Relaxed crystal structures

LuCd2 (P6/mmm), relaxed in r2SCAN:
{"group": "P6/mmm", "cell": {"a": 4.876, "c": 3.359}, "sites": [["Lu", "1a", 0, 0, 0], ["Cd", "2d", "1/3", "2/3", 0.5]]}

LuCd3 (Cmcm), relaxed in r2SCAN:
{"group": "Cmcm", "cell": {"a": 7.131, "b": 10.554, "c": 4.771}, "sites": [["Lu", "4c", 0, 0.3709, 0.25], ["Cd", "4c", 0, 0.8218, 0.25], ["Cd", "8g", 0.2139, 0.0971, 0.25]]}

LiLuCd2 (Fm-3m), relaxed in r2SCAN:
{"group": "Fm-3m", "cell": {"a": 7}, "sites": [["Lu", "4a", 0, 0, 0], ["Li", "4b", 0.5, 0.5, 0.5], ["Cd", "8c", 0.25, 0.25, 0.25]]}

LuCd2Al (Fm-3m), relaxed in r2SCAN:
{"group": "Fm-3m", "cell": {"a": 6.948}, "sites": [["Lu", "4a", 0, 0, 0], ["Al", "4b", 0.5, 0.5, 0.5], ["Cd", "8c", 0.25, 0.25, 0.25]]}

LuCdB (P-3m1), relaxed in r2SCAN:
{"group": "P-3m1", "cell": {"a": 3.264, "c": 11.263}, "sites": [["Lu", "2c", 0, 0, 0.1608], ["B", "2d", "1/3", "2/3", -0.0002], ["Cd", "2d", "1/3", "2/3", 0.3922]]}

Lu2Cd (P63/mmc), relaxed in r2SCAN:
{"group": "P6_3/mmc", "cell": {"a": 5.153, "c": 6.705}, "sites": [["Lu", "2a", 0, 0, 0], ["Lu", "2d", "1/3", "2/3", 0.75], ["Cd", "2c", "1/3", "2/3", 0.25]]}

LuScCd (P63/mmc), relaxed in r2SCAN:
{"group": "P6_3/mmc", "cell": {"a": 5.029, "c": 6.649}, "sites": [["Lu", "2a", 0, 0, 0], ["Sc", "2d", "1/3", "2/3", 0.75], ["Cd", "2c", "1/3", "2/3", 0.25]]}

LuMgCd (P63/mmc), relaxed in r2SCAN:
{"group": "P6_3/mmc", "cell": {"a": 4.941, "c": 6.699}, "sites": [["Lu", "2a", 0, 0, 0], ["Mg", "2d", "1/3", "2/3", 0.75], ["Cd", "2c", "1/3", "2/3", 0.25]]}

YbLuCd2 (Fm-3m), relaxed in r2SCAN:
{"group": "Fm-3m", "cell": {"a": 7.379}, "sites": [["Lu", "4a", 0, 0, 0], ["Yb", "4b", 0.5, 0.5, 0.5], ["Cd", "8c", 0.25, 0.25, 0.25]]}

LuCdGa (P63mc), relaxed in r2SCAN:
{"group": "P6_3mc", "cell": {"a": 4.548, "c": 7.113}, "sites": [["Lu", "2a", 0, 0, 0], ["Ga", "2b", "1/3", "2/3", 0.6983], ["Cd", "2b", "1/3", "2/3", 0.2848]]}

LuCdAl (P63mc), relaxed in r2SCAN:
{"group": "P6_3mc", "cell": {"a": 4.614, "c": 7.061}, "sites": [["Lu", "2a", 0, 0, 0], ["Al", "2b", "1/3", "2/3", 0.7149], ["Cd", "2b", "1/3", "2/3", 0.2906]]}

LuCdAl (P-6m2), relaxed in r2SCAN:
{"group": "P-6m2", "cell": {"a": 4.617, "c": 7.017}, "sites": [["Lu", "1a", 0, 0, 0], ["Lu", "1b", 0, 0, 0.5], ["Al", "2h", "1/3", "2/3", 0.2091], ["Cd", "2i", "2/3", "1/3", 0.2807]]}

LuCdAl (Imma), relaxed in r2SCAN:
{"group": "Imma", "cell": {"a": 5.624, "b": 5.622, "c": 7.934}, "sites": [["Lu", "4e", 0, 0.25, 0.1199], ["Cd", "4b", 0, 0, 0.5], ["Al", "4d", 0.25, 0.25, 0.75]]}

LuCdAl (P-3m1), relaxed in r2SCAN:
{"group": "P-3m1", "cell": {"a": 4.643, "c": 6.977}, "sites": [["Lu", "2c", 0, 0, 0.2468], ["Al", "2d", "1/3", "2/3", 0.0275], ["Cd", "2d", "1/3", "2/3", 0.4592]]}
